Relaxed structures from a DFT study of the reaction HfCl4 → HfCl3* + Cl* (dissociative adsorption) on bare amorphous Al2O3

They can include metastable forms, forms that only their symmetry keeps from distorting, and reference structures, such as a clean host or a free molecule. Many lattices were held, and may come from another functional. Learned potentials proposed many of the starting structures, and made any amorphous part.

A slab (36 Al, 4 Cl, 6 H, 1 Hf and 57 O atoms), relaxed in r2SCAN+rVV10 with the first 52 atoms held:
104
Lattice="10.3634 0 0 -0.0736 10.699 0 0 0 27.5" pbc="T T F"
H 0.559 4.656 6
H 9.607 0.713 6.199
H 5.632 10.403 6.731
O 0.467 5.129 6.829
O 9.748 10.666 6.761
H 9.216 6.821 7.071
O 5.081 10.394 7.52
H 5.85 3.325 7.611
H 1.074 0.032 7.696
O 8.667 6.339 7.703
O 9.895 2.857 7.856
O 7.309 9.059 7.923
O 7.394 1.112 8.008
O 5.21 2.731 8.013
O 2.407 3.369 8.13
Al 9.449 4.684 8.081
Al 1.776 5.05 8.104
O 2.843 6.349 8.106
Al 8.641 10.293 8.097
O 1.708 0.529 8.281
Al 1.059 2.227 8.485
Al 5.694 1.061 8.626
O 7.882 4.029 8.639
O 9.609 8.793 8.656
Al 8.473 2.212 8.85
Al 5.698 9.097 8.78
Al 8.071 7.672 8.858
O 3.776 9.044 9.201
Al 3.864 3.176 9.336
O 0.419 4.942 9.326
O 9.387 0.712 9.424
Al 3.141 7.388 9.432
O 4.031 1.361 9.509
O 6.329 7.542 9.528
Al 2.936 10.63 9.5
O 5.972 10.427 9.972
Al 6.879 4.149 10.114
O 0.801 2.328 10.245
O 5.134 4.168 10.174
Al 10.305 8.272 10.16
O 1.593 7.613 10.329
O 9.011 7.104 10.36
O 7.605 2.534 10.503
O 2.728 4.054 10.619
Al 0.226 0.58 10.739
O 4.096 6.629 10.674
Al 0.954 4.024 10.781
O 1.936 10.629 10.955
O 7.274 5.504 11.122
Al 5.875 6.843 11.183
O 9.971 9.604 11.252
Al 4.009 4.947 11.604
Al 5.85 10.137 11.675
Al 8.951 6.04 11.772
Al 8.114 1.866 12.029
O 10.122 4.601 11.963
Al 1.854 7.172 12.046
O 6.231 8.413 12.149
O 9.792 1.388 12.172
O 7.27 0.363 12.405
O 0.105 7.291 12.465
O 2.458 5.614 12.611
O 5.203 5.954 12.641
O 4.375 10.559 12.584
O 4.553 3.443 12.705
Al 2.475 10.371 12.697
O 2.556 8.506 12.943
Al 10.102 8.961 12.907
O 2.24 1.45 13.338
O 8.542 5.759 13.523
O 0.774 10.227 13.533
O 7.59 2.689 13.577
Al 0.418 1.271 13.681
O 8.529 8.963 13.723
Al 3.443 2.598 13.841
Al 9.934 4.609 13.792
Al 6.852 8.381 13.811
Al 5.898 3.205 13.87
Al 7.893 10.602 13.997
O -0.013 2.944 14.252
Al 4.852 0.034 14.367
Al 2.387 5.366 14.38
Al 5.096 6.061 14.36
O 4.954 1.793 14.554
O 6.358 9.945 14.587
O 0.69 5.575 14.741
O 9.152 0.842 14.782
O 6.08 4.656 14.837
O 6.463 7.091 14.848
Al 2.674 8.358 14.769
O 2.972 3.868 14.867
O 3.511 6.692 14.899
O 3.508 9.833 15.042
Al 8.827 2.544 15.114
Al 7.635 5.703 15.071
O 1.13 8.13 15.502
O 8.604 4.231 15.57
Al 0.188 6.8 15.924
O 8.848 6.512 16.298
Cl 8.9 2.282 17.438
Hf 8.819 4.834 17.612
Cl 6.525 5.318 17.779
Cl 0.868 5.72 17.772
Cl 9.054 4.579 19.937

A slab (36 Al, 4 Cl, 6 H, 1 Hf and 57 O atoms), relaxed in r2SCAN+rVV10 with the first 52 atoms held:
104
Lattice="10.3634 0 0 -0.0736 10.699 0 0 0 27.5" pbc="T T F"
H 0.559 4.656 6
H 9.607 0.713 6.199
H 5.632 10.403 6.731
O 0.467 5.129 6.829
O 9.748 10.666 6.761
H 9.216 6.821 7.071
O 5.081 10.394 7.52
H 5.85 3.325 7.611
H 1.074 0.032 7.696
O 8.667 6.339 7.703
O 9.895 2.857 7.856
O 7.309 9.059 7.923
O 7.394 1.112 8.008
O 5.21 2.731 8.013
O 2.407 3.369 8.13
Al 9.449 4.684 8.081
Al 1.776 5.05 8.104
O 2.843 6.349 8.106
Al 8.641 10.293 8.097
O 1.708 0.529 8.281
Al 1.059 2.227 8.485
Al 5.694 1.061 8.626
O 7.882 4.029 8.639
O 9.609 8.793 8.656
Al 8.473 2.212 8.85
Al 5.698 9.097 8.78
Al 8.071 7.672 8.858
O 3.776 9.044 9.201
Al 3.864 3.176 9.336
O 0.419 4.942 9.326
O 9.387 0.712 9.424
Al 3.141 7.388 9.432
O 4.031 1.361 9.509
O 6.329 7.542 9.528
Al 2.936 10.63 9.5
O 5.972 10.427 9.972
Al 6.879 4.149 10.114
O 0.801 2.328 10.245
O 5.134 4.168 10.174
Al 10.305 8.272 10.16
O 1.593 7.613 10.329
O 9.011 7.104 10.36
O 7.605 2.534 10.503
O 2.728 4.054 10.619
Al 0.226 0.58 10.739
O 4.096 6.629 10.674
Al 0.954 4.024 10.781
O 1.936 10.629 10.955
O 7.274 5.504 11.122
Al 5.875 6.843 11.183
O 9.971 9.604 11.252
Al 4.009 4.947 11.604
Al 5.85 10.136 11.675
Al 8.951 6.04 11.773
Al 8.115 1.865 12.029
O 10.122 4.601 11.963
Al 1.854 7.172 12.047
O 6.232 8.413 12.149
O 9.793 1.387 12.172
O 7.271 0.362 12.404
O 0.104 7.292 12.465
O 2.458 5.614 12.611
O 5.203 5.955 12.64
O 4.375 10.557 12.585
O 4.552 3.442 12.704
Al 2.474 10.37 12.698
O 2.554 8.505 12.946
Al 10.1 8.961 12.906
O 2.239 1.448 13.338
O 8.542 5.757 13.523
O 0.772 10.225 13.535
O 7.589 2.688 13.576
Al 0.417 1.27 13.683
O 8.528 8.963 13.723
Al 3.443 2.596 13.84
Al 9.936 4.61 13.791
Al 6.852 8.381 13.811
Al 5.897 3.203 13.868
Al 7.892 10.603 13.998
O -0.015 2.944 14.253
Al 4.852 0.033 14.368
Al 2.388 5.365 14.379
Al 5.097 6.061 14.359
O 4.954 1.792 14.552
O 6.358 9.945 14.587
O 0.691 5.577 14.738
O 9.151 0.842 14.783
O 6.08 4.654 14.832
O 6.464 7.091 14.848
Al 2.676 8.356 14.773
O 2.97 3.866 14.866
O 3.513 6.69 14.898
O 3.509 9.831 15.044
Al 8.825 2.544 15.116
Al 7.633 5.701 15.072
O 1.137 8.126 15.515
O 8.6 4.231 15.571
Al 0.191 6.796 15.928
O 8.85 6.513 16.299
Cl 8.881 2.283 17.441
Hf 8.811 4.836 17.613
Cl 6.514 5.326 17.759
Cl 0.867 5.693 17.766
Cl 9.028 4.596 19.941

A slab (36 Al, 4 Cl, 6 H, 1 Hf and 57 O atoms), relaxed in r2SCAN+rVV10 with the first 52 atoms held:
104
Lattice="10.3634 0 0 -0.0736 10.699 0 0 0 27.5" pbc="T T F"
H 0.559 4.656 6
H 9.607 0.713 6.198
H 5.632 10.403 6.731
O 0.467 5.129 6.828
O 9.748 10.666 6.761
H 9.216 6.821 7.071
O 5.081 10.394 7.52
H 5.85 3.325 7.611
H 1.074 0.032 7.696
O 8.667 6.339 7.703
O 9.895 2.857 7.856
O 7.309 9.059 7.923
O 7.394 1.112 8.008
O 5.21 2.731 8.013
O 2.407 3.369 8.13
Al 9.449 4.684 8.081
Al 1.776 5.05 8.104
O 2.843 6.349 8.106
Al 8.641 10.293 8.097
O 1.708 0.529 8.281
Al 1.059 2.227 8.485
Al 5.694 1.061 8.626
O 7.882 4.029 8.639
O 9.609 8.793 8.656
Al 8.473 2.212 8.85
Al 5.698 9.097 8.78
Al 8.071 7.672 8.858
O 3.776 9.044 9.201
Al 3.864 3.176 9.336
O 0.419 4.942 9.326
O 9.387 0.712 9.424
Al 3.141 7.388 9.432
O 4.031 1.361 9.509
O 6.329 7.542 9.528
Al 2.936 10.63 9.5
O 5.972 10.427 9.972
Al 6.879 4.149 10.114
O 0.801 2.328 10.245
O 5.134 4.168 10.174
Al 10.305 8.272 10.16
O 1.593 7.613 10.329
O 9.011 7.104 10.36
O 7.605 2.534 10.503
O 2.728 4.054 10.619
Al 0.226 0.58 10.739
O 4.096 6.629 10.674
Al 0.954 4.024 10.782
O 1.936 10.629 10.955
O 7.274 5.504 11.122
Al 5.875 6.843 11.183
O 9.971 9.604 11.252
Al 4.009 4.947 11.604
Al 5.85 10.136 11.675
Al 8.951 6.041 11.774
Al 8.115 1.866 12.03
O 10.123 4.602 11.962
Al 1.853 7.172 12.047
O 6.232 8.413 12.149
O 9.793 1.388 12.172
O 7.271 0.363 12.404
O 0.103 7.291 12.465
O 2.457 5.615 12.612
O 5.202 5.955 12.641
O 4.375 10.558 12.584
O 4.552 3.443 12.703
Al 2.474 10.37 12.699
O 2.553 8.505 12.946
Al 10.1 8.961 12.907
O 2.239 1.449 13.338
O 8.543 5.754 13.525
O 0.772 10.226 13.535
O 7.589 2.689 13.576
Al 0.417 1.271 13.682
O 8.528 8.964 13.723
Al 3.443 2.597 13.84
Al 9.94 4.611 13.789
Al 6.852 8.381 13.812
Al 5.897 3.204 13.868
Al 7.892 10.603 13.998
O -0.015 2.945 14.252
Al 4.852 0.035 14.367
Al 2.39 5.367 14.381
Al 5.098 6.061 14.359
O 4.954 1.793 14.552
O 6.357 9.945 14.586
O 0.692 5.577 14.74
O 9.151 0.843 14.783
O 6.078 4.655 14.833
O 6.466 7.09 14.848
Al 2.676 8.357 14.772
O 2.971 3.866 14.866
O 3.515 6.691 14.898
O 3.507 9.834 15.041
Al 8.826 2.545 15.116
Al 7.634 5.7 15.074
O 1.137 8.125 15.515
O 8.593 4.227 15.579
Al 0.193 6.795 15.931
O 8.852 6.51 16.302
Cl 8.91 2.282 17.445
Hf 8.815 4.834 17.616
Cl 6.515 5.312 17.764
Cl 0.872 5.694 17.768
Cl 9.035 4.599 19.946

A slab (36 Al, 4 Cl, 6 H, 1 Hf and 57 O atoms), relaxed in r2SCAN+rVV10 with the first 52 atoms held:
104
Lattice="10.3634 0 0 -0.0736 10.699 0 0 0 27.5" pbc="T T F"
H 0.559 4.656 6
H 9.607 0.713 6.199
H 5.632 10.403 6.731
O 0.467 5.129 6.829
O 9.748 10.666 6.761
H 9.216 6.821 7.071
O 5.081 10.394 7.52
H 5.85 3.325 7.611
H 1.074 0.032 7.696
O 8.667 6.339 7.703
O 9.895 2.857 7.856
O 7.309 9.059 7.923
O 7.394 1.112 8.008
O 5.21 2.731 8.013
O 2.407 3.369 8.13
Al 9.449 4.684 8.081
Al 1.776 5.05 8.104
O 2.843 6.349 8.106
Al 8.641 10.293 8.097
O 1.708 0.529 8.281
Al 1.059 2.227 8.485
Al 5.694 1.061 8.626
O 7.882 4.029 8.639
O 9.609 8.793 8.656
Al 8.473 2.212 8.85
Al 5.698 9.097 8.78
Al 8.071 7.672 8.858
O 3.776 9.044 9.201
Al 3.864 3.176 9.336
O 0.419 4.942 9.326
O 9.387 0.712 9.424
Al 3.141 7.388 9.432
O 4.031 1.361 9.509
O 6.329 7.542 9.528
Al 2.936 10.63 9.5
O 5.972 10.427 9.972
Al 6.879 4.149 10.114
O 0.801 2.328 10.245
O 5.134 4.168 10.174
Al 10.305 8.272 10.16
O 1.593 7.613 10.329
O 9.011 7.104 10.36
O 7.605 2.534 10.503
O 2.728 4.054 10.619
Al 0.226 0.58 10.739
O 4.096 6.629 10.674
Al 0.954 4.024 10.781
O 1.936 10.629 10.955
O 7.274 5.504 11.122
Al 5.875 6.843 11.183
O 9.971 9.604 11.252
Al 4.009 4.947 11.604
Al 5.851 10.143 11.686
Al 8.944 6.038 11.774
O 10.158 4.638 11.943
Al 8.089 1.849 12.035
O 9.779 1.419 12.143
Al 1.832 7.186 12.05
O 6.245 8.407 12.137
O 7.249 0.359 12.478
O 0.077 7.301 12.5
O 2.428 5.632 12.643
O 5.205 5.965 12.648
O 4.36 10.562 12.575
O 4.52 3.491 12.731
Al 2.459 10.402 12.692
O 2.567 8.517 12.913
Al 10.076 8.994 12.923
O 2.175 1.508 13.303
O 7.534 2.748 13.518
O 0.78 10.249 13.502
O 8.573 5.649 13.552
Al 0.364 1.293 13.679
Al 10.036 4.614 13.734
Al 3.385 2.628 13.829
Al 6.847 8.369 13.802
O 8.516 8.974 13.777
Al 5.847 3.191 13.92
Al 7.835 10.61 14.129
O 10.223 2.979 14.279
Al 4.824 0.045 14.365
Al 2.39 5.402 14.417
Al 5.096 6.069 14.362
O 4.855 1.796 14.513
O 6.286 9.878 14.587
O 9.222 0.842 14.704
Al 2.672 8.393 14.72
O 0.684 5.564 14.844
O 6.5 7.056 14.836
O 2.932 3.886 14.886
O 6.04 4.655 14.902
O 3.517 6.727 14.912
O 3.45 9.88 15.028
Al 8.621 2.498 15.069
Al 7.633 5.63 15.06
O 1.093 8.2 15.386
O 8.453 4.138 15.802
Al 0.134 6.92 15.855
O 8.835 6.483 16.246
Cl 7.14 1.617 16.474
Hf 9.172 4.821 17.515
Cl 0.063 2.873 17.859
Cl 0.803 6.27 17.954
Cl 7.466 4.984 19.054

A slab (36 Al, 4 Cl, 6 H, 1 Hf and 57 O atoms), relaxed in r2SCAN+rVV10 with the first 52 atoms held:
104
Lattice="10.3634 0 0 -0.0736 10.699 0 0 0 27.5" pbc="T T F"
H 0.559 4.656 6
H 9.607 0.713 6.198
H 5.632 10.403 6.731
O 0.467 5.129 6.828
O 9.748 10.666 6.761
H 9.216 6.821 7.071
O 5.081 10.394 7.52
H 5.85 3.325 7.611
H 1.074 0.032 7.696
O 8.667 6.339 7.703
O 9.895 2.857 7.856
O 7.309 9.059 7.923
O 7.394 1.112 8.008
O 5.21 2.731 8.013
O 2.407 3.369 8.13
Al 9.449 4.684 8.081
Al 1.776 5.05 8.104
O 2.843 6.349 8.106
Al 8.641 10.293 8.097
O 1.708 0.529 8.281
Al 1.059 2.227 8.485
Al 5.694 1.061 8.626
O 7.882 4.029 8.639
O 9.609 8.793 8.656
Al 8.473 2.212 8.85
Al 5.698 9.097 8.78
Al 8.071 7.672 8.858
O 3.776 9.044 9.201
Al 3.864 3.176 9.336
O 0.419 4.942 9.326
O 9.387 0.712 9.424
Al 3.141 7.388 9.432
O 4.031 1.361 9.509
O 6.329 7.542 9.528
Al 2.936 10.63 9.5
O 5.972 10.427 9.972
Al 6.879 4.149 10.114
O 0.801 2.328 10.245
O 5.134 4.168 10.174
Al 10.305 8.272 10.16
O 1.593 7.613 10.329
O 9.011 7.104 10.36
O 7.605 2.534 10.503
O 2.728 4.054 10.619
Al 0.226 0.58 10.739
O 4.096 6.629 10.674
Al 0.954 4.024 10.782
O 1.936 10.629 10.955
O 7.274 5.504 11.122
Al 5.875 6.843 11.183
O 9.971 9.604 11.252
Al 4.009 4.947 11.604
Al 8.906 5.978 11.715
Al 5.934 10.167 11.699
O 10.051 4.561 11.948
Al 8.142 1.892 12.037
Al 1.914 7.205 12.043
O 6.314 8.42 12.136
O 9.821 1.393 12.157
O 7.316 0.397 12.542
O 2.404 5.626 12.623
O 5.202 5.983 12.645
O 0.122 7.346 12.63
O 4.443 10.578 12.567
O 4.583 3.514 12.72
Al 2.565 10.422 12.664
O 2.674 8.544 12.829
Al 10.133 9.105 12.922
O 2.305 1.508 13.275
O 7.652 3 13.306
O 8.62 5.905 13.531
O 0.896 10.276 13.466
Al 0.485 1.276 13.646
Al 3.478 2.656 13.836
Al 9.711 4.34 13.765
Al 6.869 8.382 13.822
O 8.585 8.957 13.827
Al 5.979 3.213 13.858
Al 7.883 10.663 14.219
O 0.07 2.861 14.3
Al 4.856 0.048 14.369
Al 2.296 5.383 14.419
Al 5.049 6.051 14.366
O 4.967 1.808 14.486
Al 10.065 6.997 14.53
O 6.333 9.892 14.618
O 0.543 5.407 14.718
Al 2.631 8.375 14.651
O 9.36 0.78 14.771
O 6.448 7.069 14.836
O 2.995 3.922 14.874
O 6.075 4.662 14.897
O 3.461 6.72 14.869
O 0.965 8.057 14.999
O 3.452 9.859 14.975
Al 7.598 5.653 15.064
Al 9.131 2.392 15.543
O 8.711 4.201 15.474
O 8.934 6.643 15.927
Cl 7.239 1.699 16.42
Hf 9.907 5.203 16.954
Cl 0.123 2.738 17.323
Cl 1.613 6.012 17.684
Cl 8.434 5.27 18.744
